Relaxed structures from a DFT study of S on O's site in Al2O3 (R-3c)

They can include metastable forms, forms that only their symmetry keeps from distorting, and reference structures, such as a clean host or a free molecule. Many lattices were held, and may come from another functional. Learned potentials proposed many of the starting structures, and made any amorphous part.

A supercell with the defect (76 Al, 113 O and 1 S atoms), relaxed in r2SCAN:
190
Lattice="4.7596 10.9917 -4.3321 7.1393 -9.6178 -4.3321 -11.8989 -1.374 -4.3321" pbc="T T T"
Al -0.001 -0.004 -11.071
Al -0.002 -2.749 -10.593
Al -2.381 1.358 -10.582
Al 2.378 1.374 -10.585
O 1.645 -2.862 -9.76
O 4.029 -1.262 -9.751
O -3.096 5.394 -9.762
O -3.103 -5.39 -9.75
O -0.921 -4.123 -9.747
O -3.124 -2.866 -9.731
O -0.73 -1.266 -9.745
O -3.302 -0.004 -9.734
O 1.455 -0.003 -9.75
O 6.217 0 -9.742
O -0.729 1.259 -9.745
O 4.028 1.263 -9.746
O -3.107 2.856 -9.747
O 1.648 2.855 -9.744
O -0.921 4.112 -9.744
Al -4.747 -5.518 -8.911
Al 0.007 -5.5 -8.91
Al -2.375 -1.375 -8.898
Al 2.378 -1.382 -8.92
Al 7.142 -1.372 -8.9
Al -4.76 2.749 -8.906
Al -0.001 2.744 -8.902
Al 4.757 2.746 -8.908
Al -2.36 6.88 -8.911
Al -4.767 -8.252 -8.422
Al -2.352 -4.136 -8.43
Al 2.376 -4.135 -8.44
Al -4.772 -0.006 -8.406
Al 0.009 0.003 -8.427
Al 4.754 0.005 -8.429
Al 9.518 -0.005 -8.412
Al -2.376 4.13 -8.423
Al 2.377 4.119 -8.423
Al -4.757 8.246 -8.423
O -3.842 -9.619 -7.578
O -6.413 -8.379 -7.578
O -1.653 -8.353 -7.574
O -4.022 -6.78 -7.58
O 0.731 -6.763 -7.583
O -6.213 -5.591 -7.616
O -1.444 -5.509 -7.584
O 3.294 -5.517 -7.6
O 0.731 -4.243 -7.588
O 5.471 -4.245 -7.605
S -6.347 -2.743 -7.581
O -1.636 -2.638 -7.579
O 3.095 -2.649 -7.619
O 7.866 -2.638 -7.583
O 0.919 -1.38 -7.588
O 5.679 -1.371 -7.595
O 10.441 -1.375 -7.573
O -6.416 -0.052 -7.565
O -1.621 -0.093 -7.57
O 3.099 -0.106 -7.598
O 7.869 -0.117 -7.578
O -4.028 1.489 -7.579
O 0.73 1.492 -7.585
O 5.483 1.49 -7.587
O 10.249 1.475 -7.572
O 8.061 2.737 -7.577
O -6.213 2.769 -7.581
O -1.456 2.755 -7.581
O 3.298 2.754 -7.587
O -4.026 4.015 -7.589
O 0.729 4.014 -7.579
O 5.487 4.011 -7.582
O -6.409 5.611 -7.587
O -1.648 5.61 -7.579
O 3.109 5.601 -7.573
O -3.835 6.869 -7.583
O 0.94 6.88 -7.556
O -6.41 8.133 -7.583
O -1.652 8.136 -7.566
O -4.034 9.736 -7.572
O -3.953 -4.286 -7.544
O -3.77 -1.346 -7.546
Al 4.745 -2.743 -6.799
Al 2.374 1.381 -6.75
Al -4.758 5.499 -6.75
Al -7.144 -6.905 -6.733
Al -2.378 -6.874 -6.736
Al 2.376 -6.879 -6.742
Al 0.006 -2.764 -6.742
Al 9.513 -2.748 -6.741
Al -7.138 1.411 -6.742
Al -2.376 1.391 -6.74
Al 7.136 1.369 -6.737
Al 0.003 5.499 -6.737
Al 4.756 5.493 -6.735
Al -2.383 9.625 -6.733
Al -4.486 -2.776 -6.619
Al -0.01 -5.508 -6.266
Al 4.755 -5.531 -6.287
Al 2.353 -1.377 -6.283
Al -9.521 2.748 -6.26
Al -4.755 2.75 -6.259
Al 0.001 2.755 -6.257
Al 4.766 2.766 -6.27
Al -2.382 6.87 -6.261
Al 7.138 6.869 -6.263
Al 2.387 -9.624 -6.241
Al -4.751 -5.519 -6.25
Al 7.122 -1.387 -6.25
Al -7.132 -1.289 -6.156
Al -2.31 -1.317 -6.246
Al 2.382 6.874 -6.24
O 3.957 -4.081 -5.468
O 6.2 -2.829 -5.483
O 3.988 -1.514 -5.495
O 6.399 0.141 -5.455
O 4.037 -9.731 -5.402
O 1.652 -8.141 -5.41
O 6.411 -8.139 -5.411
O -0.922 -6.876 -5.417
O 3.835 -6.885 -5.418
O -3.096 -5.615 -5.401
O 1.631 -5.634 -5.422
O 6.405 -5.624 -5.426
O -0.725 -4.018 -5.416
O 1.443 -2.76 -5.431
O -8.079 -2.721 -5.374
O -3.205 -2.718 -5.36
O -10.25 -1.477 -5.41
O -0.701 -1.476 -5.407
O -7.881 0.148 -5.384
O -3.087 0.128 -5.4
O 1.647 0.12 -5.43
O -10.443 1.375 -5.415
O -5.676 1.386 -5.402
O -0.913 1.382 -5.411
O 3.816 1.407 -5.444
O -7.867 2.646 -5.42
O -3.104 2.64 -5.423
O 1.645 2.647 -5.414
O 6.408 2.646 -5.417
O -5.488 4.233 -5.423
O -0.728 4.236 -5.419
O 4.031 4.239 -5.415
O -3.304 5.493 -5.427
O 1.458 5.498 -5.41
O 6.22 5.499 -5.419
O -0.73 6.761 -5.415
O 4.033 6.76 -5.409
O 1.658 8.355 -5.4
O 6.413 8.355 -5.424
O 3.843 9.619 -5.409
O -5.41 -4.035 -5.345
O -5.439 -1.461 -5.334
Al 4.687 0.038 -4.674
Al 4.763 -8.252 -4.567
Al 2.3 -4.16 -4.582
Al -9.535 0.006 -4.558
Al 0.014 0.011 -4.566
Al -2.382 4.123 -4.589
Al 2.38 4.131 -4.572
Al 4.767 8.247 -4.575
Al -2.351 -4.139 -4.542
Al -4.738 0.024 -4.547
Al 4.648 -2.998 -4.209
Al 2.381 -6.89 -4.091
Al -0.001 -2.736 -4.086
Al -7.139 1.378 -4.081
Al -2.366 1.374 -4.09
Al 2.358 1.398 -4.089
Al -0.004 5.495 -4.092
Al 4.76 5.505 -4.093
Al -4.756 -2.731 -4.03
O 3.101 -5.403 -3.253
O 0.897 -4.137 -3.258
O 3.054 -2.903 -3.281
O 3.259 0.039 -3.264
O -1.648 2.855 -3.253
O 3.108 5.39 -3.251
O -1.632 -2.86 -3.229
O -4.011 -1.256 -3.21
O 0.738 -1.258 -3.248
O -6.215 0.009 -3.232
O -1.449 -0.001 -3.244
O -4.02 1.262 -3.243
O 0.719 1.272 -3.249
O 3.105 2.874 -3.249
O 0.918 4.125 -3.247
Al -2.363 -1.372 -2.39
Al 2.399 -1.364 -2.42
Al 0 2.75 -2.402
Al 0.007 -0.001 -1.92
